Relaxed surfaces of TbCuS2 (P21/c)

Miller indices refer to the conventional cell with roughly a = 6.4 Å, b = 7.0 Å, c = 6.7 Å, beta = 98.5°. A slab's termination, or an adsorbate's site, needn't be the most stable one. Unless it was free, the lattice is the bulk crystal's, which may come from another functional.

A (11-1) slab (12 Cu, 24 S and 12 Tb atoms), relaxed in r2SCAN with the first 16 atoms held:
48
Lattice="8.6502 0 0 -4.0615 8.5624 0 0 0 26.8504" pbc="T T F"
S 4.708 3.117 11.718
Cu 5.77 5.299 11.93
Cu 4.647 0.856 12.159
S -0.562 1.826 12.196
S 2.414 0.154 12.644
Tb 1.906 2.928 12.79
S 2.329 5.662 12.829
Tb 4.201 7.772 13.186
Tb -0.139 6.594 13.665
S 5.794 0.142 14.021
Tb 6.217 2.876 14.061
S 5.709 5.65 14.206
S 0.034 3.979 14.655
Cu 3.476 4.948 14.691
Cu 2.353 0.505 14.921
S 3.415 2.687 15.133
S 0.439 5.675 7.588
S 4.157 4.649 8.106
S 6.994 2.688 8.596
Cu 0.426 7.617 8.57
S -1.674 8.54 8.584
Cu 0.269 3.778 8.661
Tb -2.096 5.703 8.767
Tb 4.291 2.185 9.208
Tb 0.003 0.893 9.771
Tb 2.29 5.688 9.821
S 1.804 2.979 10.044
S 1.673 8.479 10.172
S 4.673 6.854 10.623
Cu -0.878 7.815 10.695
Cu 6.923 3.3 10.826
S -0.698 5.493 11.127
S 0.171 0.312 15.724
Cu 1.2 2.504 16.024
Cu 4.939 6.551 16.156
S -0.611 7.512 16.228
S 2.388 5.887 16.678
S 6.319 2.826 16.806
Tb 5.833 0.116 17.029
Tb -0.53 4.911 17.079
Tb 3.832 3.619 17.642
Tb 1.568 0.102 18.084
Cu -0.796 2.026 18.189
S 1.129 3.117 18.254
S 5.735 5.827 18.267
Cu 3.635 6.75 18.28
S 3.966 1.155 18.744
S 7.684 0.129 19.263

A (102) slab (16 Cu, 32 S and 16 Tb atoms), relaxed in r2SCAN:
64
Lattice="7.0058 0 0 0 15.185 0 0 0 25.5233" pbc="T T F"
S 5.214 0.368 8.149
S 4.303 4.248 8.097
S 5.295 7.96 8.149
S 6.206 11.84 8.097
Tb 6.538 2.674 8.446
Tb 3.971 10.266 8.446
S 1.826 1.24 8.498
Cu 5.914 5.823 8.46
S 1.677 8.833 8.498
Cu 4.595 13.416 8.46
S 0.897 4.999 8.996
S 2.606 12.591 8.996
Cu 2.452 3.313 9.219
Tb 3.143 6.618 9.202
Cu 1.051 10.906 9.219
Tb 0.36 14.21 9.202
Cu 4.552 4.012 10.442
Cu 5.956 11.605 10.442
Tb 3.754 0.82 10.514
Tb 6.754 8.412 10.514
S 6.109 2.369 11.032
S 4.4 9.961 11.032
S 5.129 6.175 11.169
S 5.38 13.768 11.169
S 1.902 7.048 11.577
S 1.601 14.641 11.577
S 2.7 3.148 11.699
S 0.803 10.74 11.699
Tb 0.402 4.729 11.887
Tb 3.101 12.321 11.887
Cu 1.079 1.602 12.133
Cu 2.423 9.194 12.133
Cu 5.926 2.118 13.39
Cu 4.582 9.71 13.39
Tb 3.905 6.583 13.636
Tb 6.604 14.176 13.636
S 4.305 0.572 13.824
S 6.203 8.164 13.824
S 5.404 4.264 13.946
S 5.104 11.856 13.946
S 1.626 5.137 14.354
S 1.877 12.729 14.354
S 0.897 1.351 14.492
S 2.606 8.943 14.492
Tb 3.252 2.9 15.009
Tb 0.251 10.492 15.009
Cu 1.05 7.3 15.081
Cu 2.453 14.892 15.081
Cu 4.554 0.406 16.304
Tb 6.646 4.694 16.321
Cu 5.955 7.999 16.304
Tb 3.863 12.287 16.321
S 4.4 6.313 16.527
S 6.108 13.906 16.527
S 5.18 2.479 17.026
S 5.329 10.072 17.026
Tb 0.468 1.046 17.077
Cu 2.411 5.489 17.064
Tb 3.035 8.638 17.077
Cu 1.092 13.081 17.064
S 1.792 3.352 17.374
S 0.8 7.064 17.426
S 1.711 10.944 17.374
S 2.703 14.657 17.426

A (011) slab (12 Cu, 24 S and 12 Tb atoms), relaxed in r2SCAN:
48
Lattice="6.3819 0 0 -0.8768 9.6748 0 0 0 28.8807" pbc="T T F"
S 0.114 9.616 7.862
S 3.996 1.669 8.032
S 2.799 6.458 8.217
Cu 6.186 1.767 8.291
Tb 4.509 4.315 8.61
Cu 0.985 7.787 8.783
Tb 4.221 8.736 8.984
S 0.699 3.648 9.084
Tb 2.178 1.369 10.106
S 5.685 6.691 10.101
Tb 1.795 5.727 10.783
S 3.666 3.615 10.948
S 2.222 8.545 10.917
Cu 5.95 3.129 11.013
S 6.025 0.691 11.239
Cu 0.01 8.482 11.581
Cu 5.457 6.33 12.453
S 0.322 4.423 12.841
Cu 0.507 1.993 13.038
S 2.71 1.395 13.12
S 3.249 6.205 13.088
Tb 3.701 9.011 13.262
Tb 4.171 3.665 13.761
S -0.132 8.083 13.942
S 5.637 1.592 14.939
Tb 1.334 6.009 15.12
Tb 1.804 0.664 15.618
S 2.256 3.469 15.793
Cu 4.998 7.682 15.843
S 2.795 8.279 15.761
S 5.183 5.252 16.04
Cu 0.048 3.345 16.428
Cu 5.495 1.193 17.3
S -0.52 8.984 17.642
S 1.839 6.06 17.933
Cu -0.445 6.546 17.868
S 3.283 1.13 17.963
Tb 3.71 3.948 18.097
S -0.18 2.984 18.78
Tb 3.327 8.306 18.775
S 4.806 6.027 19.797
Tb 1.284 0.939 19.896
Cu 4.52 1.887 20.098
Tb 0.996 5.36 20.271
Cu -0.681 7.908 20.59
S 2.706 3.217 20.664
S 1.509 8.006 20.848
S 5.391 0.059 21.019

A (110) slab (12 Cu, 24 S and 12 Tb atoms), relaxed in r2SCAN:
48
Lattice="6.7297 0 0 0.8315 9.4403 0 0 0 29.2237" pbc="T T F"
S 5.665 7.593 7.619
Tb 5.637 0.973 8.522
S 3.726 2.952 8.792
S 2.212 9.227 8.896
Tb 5.41 5.202 9.046
Cu 0.703 7.568 8.951
Cu 4.063 8.017 9.116
S 0.375 3.128 9.191
Cu 3.024 1.092 10.09
S 7.272 6.18 10.707
S 3.821 6.43 10.785
S 5.128 0.244 10.95
Tb 2.315 4.059 10.955
Cu 6.393 2.169 11.159
Tb 1.915 8.439 11.576
S 1.856 1.612 12.101
S 4.92 3.588 12.387
Tb 5.64 6.246 12.965
Cu 0.335 3.031 13.389
Tb 4.442 1.058 13.505
S 1.561 4.953 13.636
S 3.704 8.166 13.669
S 7.067 8.421 13.904
Cu 3.68 4.039 14.28
Cu 3.05 6.359 14.944
S 6.393 1.978 15.32
S 3.025 2.233 15.554
S 5.168 5.445 15.588
Tb 2.288 9.341 15.719
Cu 6.395 7.368 15.835
Tb 1.09 4.152 16.258
S 1.81 6.81 16.837
S 4.873 8.787 17.122
Tb 4.814 1.96 17.647
Cu 7.067 8.23 18.065
S 0.77 0.715 18.273
Tb 4.414 6.339 18.269
S 2.909 3.969 18.438
S 6.188 4.219 18.516
Cu 3.706 9.306 19.133
S 6.355 7.27 20.032
Cu 2.666 2.381 20.107
Tb 1.32 5.196 20.178
S 4.518 1.172 20.327
Cu 6.027 2.831 20.273
S 3.004 7.447 20.431
Tb 1.093 9.425 20.702
S 1.065 2.806 21.604

A (31-1) slab (24 Cu, 48 S and 24 Tb atoms), relaxed in r2SCAN:
96
Lattice="9.7144 0 0 -3.6955 15.3273 0 0 0 27.384" pbc="T T F"
S 3.063 12.817 7.495
S -0.657 6.185 8.123
Cu 7.549 7.75 8.284
Tb 0.348 12.14 8.383
Cu 3.479 8.564 8.469
S 1.448 9.454 8.451
S 0.057 14.794 8.469
S 6.68 2.374 8.682
S 5.425 7.657 8.73
S -2.13 10.88 8.679
Tb 5.464 12.499 8.729
Cu 3.016 10.997 8.791
Cu 2.283 14.406 8.883
Tb 6.697 5.023 9.365
S 1.527 2.03 9.544
Tb 1.295 4.681 9.498
S 4.018 4.426 9.637
Cu 0.061 7.791 9.586
Tb 4.382 1.674 10.074
Tb 8.665 1.401 10.233
S -3.333 14.24 10.423
Cu -0.948 14.196 10.448
S 4.281 11.163 10.618
S -0.966 4.095 10.847
Cu -1.594 11.614 10.768
S 1.84 6.851 10.913
Tb 6.319 9.112 10.911
S 0.558 12.211 10.954
S 2.852 15.011 10.995
Tb 1.961 9.601 11.266
Cu 4.48 13.35 11.431
S -0.701 8.832 11.581
S 6.662 6.503 11.76
Cu 1.549 1.883 11.852
Tb 4.088 5.672 12.138
S 3.209 0.243 12.296
S 5.553 3.134 12.437
Tb -0.378 6.215 12.481
S 4.139 8.494 12.585
S 6.996 11.236 12.71
Cu 6.695 1.138 12.766
Cu 7.948 3.296 12.815
S 1.875 4.099 12.805
S 9.234 1.271 12.898
Tb 1.662 13.605 13.097
Tb -2.661 14.056 13.206
Cu 3.549 2.442 13.31
S 1.98 10.921 13.686
S 4.429 13.247 13.698
Cu 6.556 6.398 14.074
Tb -0.644 10.112 14.178
Tb 4.748 10.563 14.287
S 0.871 7.57 14.486
S 8.23 4.742 14.579
Cu 2.157 5.545 14.569
Cu 3.41 7.703 14.618
S -0.587 12.932 14.674
S 5.966 0.347 14.799
Tb 0.769 2.626 14.903
S 4.552 5.707 14.947
S 6.896 8.598 15.088
Tb 6.017 3.169 15.246
Cu -1.159 6.958 15.532
S 3.443 2.338 15.624
S 1.091 0.009 15.803
Cu 1.929 10.818 15.953
Tb 4.448 14.567 16.118
S 3.557 9.157 16.389
S 5.851 11.957 16.43
S 8.265 1.99 16.471
S 1.356 4.746 16.537
Tb 0.09 15.056 16.473
Cu -1.711 12.554 16.616
S 2.129 13.005 16.766
Cu -2.357 9.972 16.936
S 0.027 9.928 16.961
Tb 1.44 7.44 17.151
Tb 5.723 7.167 17.31
S 6.087 4.415 17.747
Cu 0.33 1.05 17.798
S -1.136 6.811 17.84
Tb -0.904 4.16 17.886
Tb 3.408 3.818 18.019
Cu 4.127 9.762 18.501
Cu 3.394 13.171 18.593
S 4.68 1.184 18.654
S 3.425 6.467 18.702
Tb 0.945 11.669 18.655
S -1.175 13.288 18.705
Cu 6.626 0.277 18.915
S 6.352 9.375 18.915
S 4.961 14.714 18.933
Tb 6.061 12.028 19.001
Cu 2.556 1.091 19.1
S 1.047 2.656 19.261
S 3.346 11.351 19.889

A (111) slab (12 Cu, 24 S and 12 Tb atoms), relaxed in r2SCAN:
48
Lattice="9.4768 0 0 4.5887 8.5624 0 0 0 26.5248" pbc="T T F"
S 3.76 4.403 7.808
S 9.868 3.216 8.319
S 7.118 5.702 8.524
S 11.656 7.871 8.555
Cu 5.662 3.874 8.796
Tb 9.809 5.644 9.37
Tb 4.371 6.478 9.368
Tb 2.724 2.784 9.652
Tb 8.189 1.711 9.784
Cu 5.557 0.104 9.952
Cu 7.275 7.388 9.996
S 1.11 0.395 10.075
S 5.502 2.29 10.36
Cu 6.979 4.811 10.65
S 12.066 5.195 10.929
S 8.989 7.428 11.425
S 8.783 3.806 11.556
S 5.631 6.042 12.013
S 7.752 0.169 12.267
Cu 10.932 6.615 12.257
S 2.723 2.265 12.47
Tb 1.02 0.111 12.904
Tb 5.147 0.996 13.053
Cu 8.022 2.271 13.162
Cu 10.341 3.334 13.363
Tb 3.739 4.61 13.471
Tb 7.866 5.495 13.621
S 6.163 3.341 14.055
S 10.611 5.437 14.258
Cu 12.02 7.553 14.268
S 7.844 8.126 14.512
S 9.58 1.8 14.969
S 4.486 6.741 15.1
S 6.297 0.41 15.596
Cu 1.907 0.795 15.874
S 3.384 3.316 16.165
S 7.777 5.211 16.45
Cu 6.2 6.78 16.529
Cu 3.33 5.502 16.573
Tb 10.174 3.895 16.74
Tb 6.162 2.822 16.872
Tb 9.104 7.69 17.157
Tb 13.143 8.524 17.154
Cu 3.225 1.732 17.729
S 11.296 6.297 17.97
S 6.357 8.466 18.001
S 8.495 2.39 18.206
S 5.126 1.203 18.717

A (21-1) slab (16 Cu, 32 S and 16 Tb atoms), relaxed in r2SCAN:
64
Lattice="9.7144 0 0 0.9665 11.0893 0 0 0 25.8001" pbc="T T F"
S 6.732 2.96 7.693
S 8.924 6.879 7.799
S 1.669 2.381 8.342
Cu 7.666 8.715 8.418
S 5.377 8.352 8.467
Tb 1.212 5.034 8.715
Tb 6.763 5.479 8.743
S 1.369 10.06 8.737
Cu 3.571 9.635 8.842
Tb 8.779 1.482 8.867
S 4.024 4.835 8.892
Tb 4.569 2.049 9.076
Cu 3.706 7.12 9.146
S 7.447 10.981 9.237
Cu 9.869 8.209 9.416
S 8.792 4.184 9.996
S 1.886 6.925 10.496
Cu 1.594 1.885 10.592
S 3.235 0.171 10.723
Tb 6.269 9.186 11.064
Cu 6.864 0.773 11.318
S 6.638 6.42 11.342
S 5.548 2.945 11.448
Tb 1.946 9.675 11.394
S 9.251 1.099 11.508
Tb 4.072 5.518 11.665
S 9.044 8.67 11.663
Cu 7.916 3.045 11.756
S 1.893 3.829 12.034
Tb 9.346 5.975 12.007
Cu 3.554 1.999 12.195
S 4.075 8.236 12.596
S 6.996 10.825 13.204
Cu 6.551 5.972 13.605
Tb 0.759 1.996 13.793
S 8.212 4.142 13.766
Cu 2.189 4.927 14.044
Tb 6.033 2.453 14.135
S 2.027 10.39 14.137
S 0.854 6.873 14.292
S 4.557 5.026 14.352
Tb 9.126 9.386 14.406
S 3.467 1.552 14.458
Cu 3.241 7.198 14.482
Tb 4.802 9.874 14.736
S 6.87 7.801 15.077
Cu 8.511 6.087 15.208
S 8.219 1.046 15.304
S 1.313 3.787 15.804
Cu 1.202 10.852 16.384
S 3.625 8.08 16.563
Cu 6.399 0.851 16.654
Tb 5.536 5.923 16.725
S 6.081 3.136 16.908
Tb 1.325 6.49 16.933
Cu 7.5 9.426 16.958
Tb 3.342 2.493 17.057
Tb 8.893 2.938 17.085
S 9.702 9 17.063
S 5.694 10.709 17.333
Cu 3.406 10.345 17.382
S 8.436 5.59 17.458
S 1.181 1.093 18.001
S 3.373 5.012 18.107

A (100) slab (8 Cu, 16 S and 8 Tb atoms), relaxed in r2SCAN:
32
Lattice="6.7297 0 0 0 7.0058 0 0 0 26.987" pbc="T T F"
S 6.502 1.085 7.535
S 3.138 2.418 7.535
Cu 2.055 3.966 8.549
Cu 5.42 6.543 8.549
Tb 1.952 0.575 9.043
Tb 5.316 2.928 9.043
S 0.468 5.056 9.622
S 3.833 5.453 9.622
S 3.734 1.606 10.899
S 0.369 1.897 10.899
Tb 2.303 3.865 11.549
Tb 5.667 6.644 11.549
S 4.904 4.303 12.888
S 1.539 6.205 12.888
Cu 3.083 1.12 13.026
Cu 6.448 2.383 13.026
Cu 0.282 4.623 13.961
Cu 3.647 5.886 13.961
S 5.191 0.8 14.099
S 1.826 2.703 14.099
Tb 1.062 0.362 15.438
Tb 4.427 3.141 15.438
S 6.361 5.109 16.088
S 2.996 5.4 16.088
S 2.897 1.553 17.365
S 6.262 1.95 17.365
Tb 1.413 4.078 17.944
Tb 4.778 6.431 17.944
Cu 1.309 0.463 18.438
Cu 4.674 3.04 18.438
S 3.592 4.588 19.452
S 0.227 5.921 19.452
